Relaxed structures from a DFT study of COH adsorbed on Pt(111)

They can include metastable forms and reference structures, such as a clean host or a free molecule. Learned potentials proposed many of the starting structures, and made any amorphous part.

A slab (CHOPt76), relaxed in rev-vdW-DF2 with the first 38 atoms held:
79
Lattice="12.1874 0 0 -6.0937 10.5546 0 0 0 22.5" pbc="T T F"
Pt 0 0 6
Pt 4.811 0.555 6
Pt 9.622 1.111 6
Pt 2.245 1.667 6
Pt 7.056 2.222 6
Pt -0.321 2.777 6
Pt 4.49 3.333 6
Pt 9.301 3.889 6
Pt 1.924 4.444 6
Pt 6.735 5 6
Pt -0.641 5.555 6
Pt 4.169 6.111 6
Pt -3.207 6.666 6
Pt 1.604 7.222 6
Pt 6.414 7.777 6
Pt -0.962 8.333 6
Pt 3.849 8.888 6
Pt -3.528 9.444 6
Pt 1.283 9.999 6
Pt 3.207 0.37 8.283
Pt 8.018 0.926 8.283
Pt 0.641 1.481 8.283
Pt 5.452 2.037 8.283
Pt 10.263 2.592 8.283
Pt 2.886 3.148 8.283
Pt 7.697 3.703 8.283
Pt 0.321 4.259 8.283
Pt 5.132 4.814 8.283
Pt -2.245 5.37 8.283
Pt 2.566 5.925 8.283
Pt 7.377 6.481 8.283
Pt 0 7.036 8.283
Pt 4.811 7.592 8.283
Pt -2.566 8.147 8.283
Pt 2.245 8.703 8.283
Pt -5.132 9.258 8.283
Pt -0.321 9.814 8.283
Pt 4.49 10.369 8.283
Pt 1.605 0.184 10.534
Pt 11.223 1.293 10.537
Pt 3.853 1.855 10.539
Pt 1.27 2.963 10.538
Pt 3.528 4.624 10.539
Pt 0.952 5.736 10.534
Pt -1.604 6.854 10.538
Pt 3.219 7.395 10.535
Pt -4.164 7.956 10.539
Pt 0.648 8.528 10.536
Pt 5.461 9.056 10.539
Pt -1.913 9.641 10.541
Pt 2.894 10.181 10.538
Pt 6.433 0.769 10.565
Pt 8.657 2.413 10.578
Pt 6.105 3.517 10.575
Pt -1.315 4.07 10.572
Pt 8.337 5.173 10.577
Pt 5.793 6.265 10.564
Pt 0.016 0.001 12.83
Pt 4.817 0.567 12.839
Pt 9.66 1.072 12.83
Pt 2.244 1.666 12.828
Pt -0.31 2.778 12.837
Pt 4.442 3.336 12.835
Pt 1.92 4.458 12.83
Pt -0.626 5.568 12.836
Pt 4.168 6.117 12.84
Pt -3.178 6.72 12.829
Pt 1.613 7.228 12.821
Pt 6.424 7.781 12.837
Pt -0.944 8.348 12.829
Pt 3.859 8.879 12.833
Pt -3.525 9.464 12.828
Pt 1.295 10.005 12.832
Pt 7.039 2.187 12.973
Pt 9.37 3.903 12.982
Pt 6.706 5.042 12.972
C 7.737 3.716 14.1
O 7.76 3.719 15.43
H 6.852 3.61 15.787

A slab (CHOPt76), relaxed in rev-vdW-DF2 with the first 38 atoms held:
79
Lattice="12.1874 0 0 -6.0937 10.5546 0 0 0 22.5" pbc="T T F"
Pt 0 0 6
Pt 4.811 0.555 6
Pt 9.622 1.111 6
Pt 2.245 1.667 6
Pt 7.056 2.222 6
Pt -0.321 2.777 6
Pt 4.49 3.333 6
Pt 9.301 3.889 6
Pt 1.924 4.444 6
Pt 6.735 5 6
Pt -0.641 5.555 6
Pt 4.169 6.111 6
Pt -3.207 6.666 6
Pt 1.604 7.222 6
Pt 6.414 7.777 6
Pt -0.962 8.333 6
Pt 3.849 8.888 6
Pt -3.528 9.444 6
Pt 1.283 9.999 6
Pt 3.207 0.37 8.283
Pt 8.018 0.926 8.283
Pt 0.641 1.481 8.283
Pt 5.452 2.037 8.283
Pt 10.263 2.592 8.283
Pt 2.886 3.148 8.283
Pt 7.697 3.703 8.283
Pt 0.321 4.259 8.283
Pt 5.132 4.814 8.283
Pt -2.245 5.37 8.283
Pt 2.566 5.925 8.283
Pt 7.377 6.481 8.283
Pt 0 7.036 8.283
Pt 4.811 7.592 8.283
Pt -2.566 8.147 8.283
Pt 2.245 8.703 8.283
Pt -5.132 9.258 8.283
Pt -0.321 9.814 8.283
Pt 4.49 10.369 8.283
Pt 1.604 0.183 10.541
Pt 6.419 0.744 10.539
Pt 11.229 1.292 10.539
Pt 3.853 1.853 10.533
Pt 8.659 2.409 10.541
Pt 1.289 2.967 10.54
Pt -1.287 4.074 10.538
Pt 0.969 5.739 10.541
Pt -1.604 6.85 10.532
Pt 0.652 8.514 10.537
Pt -1.925 9.625 10.539
Pt 2.893 10.179 10.532
Pt 6.099 3.532 10.562
Pt 3.541 4.639 10.561
Pt 8.324 5.186 10.564
Pt 5.777 6.295 10.572
Pt 3.224 7.393 10.564
Pt -4.183 7.958 10.564
Pt 5.463 9.059 10.564
Pt 0.002 0.023 12.839
Pt 4.827 0.553 12.83
Pt 9.626 1.133 12.832
Pt 2.246 1.67 12.83
Pt 7.064 2.224 12.842
Pt -0.314 2.791 12.828
Pt 4.478 3.293 12.83
Pt 9.317 3.896 12.84
Pt 1.927 4.449 12.841
Pt -0.621 5.56 12.832
Pt -3.147 6.68 12.826
Pt 1.609 7.235 12.84
Pt -0.946 8.348 12.831
Pt 3.826 8.942 12.827
Pt -3.514 9.455 12.838
Pt 1.283 10.007 12.834
Pt 6.765 4.974 12.961
Pt 4.14 6.11 12.96
Pt 6.441 7.833 12.971
C 5.795 6.329 14.102
O 5.803 6.352 15.43
H 5.454 5.509 15.79
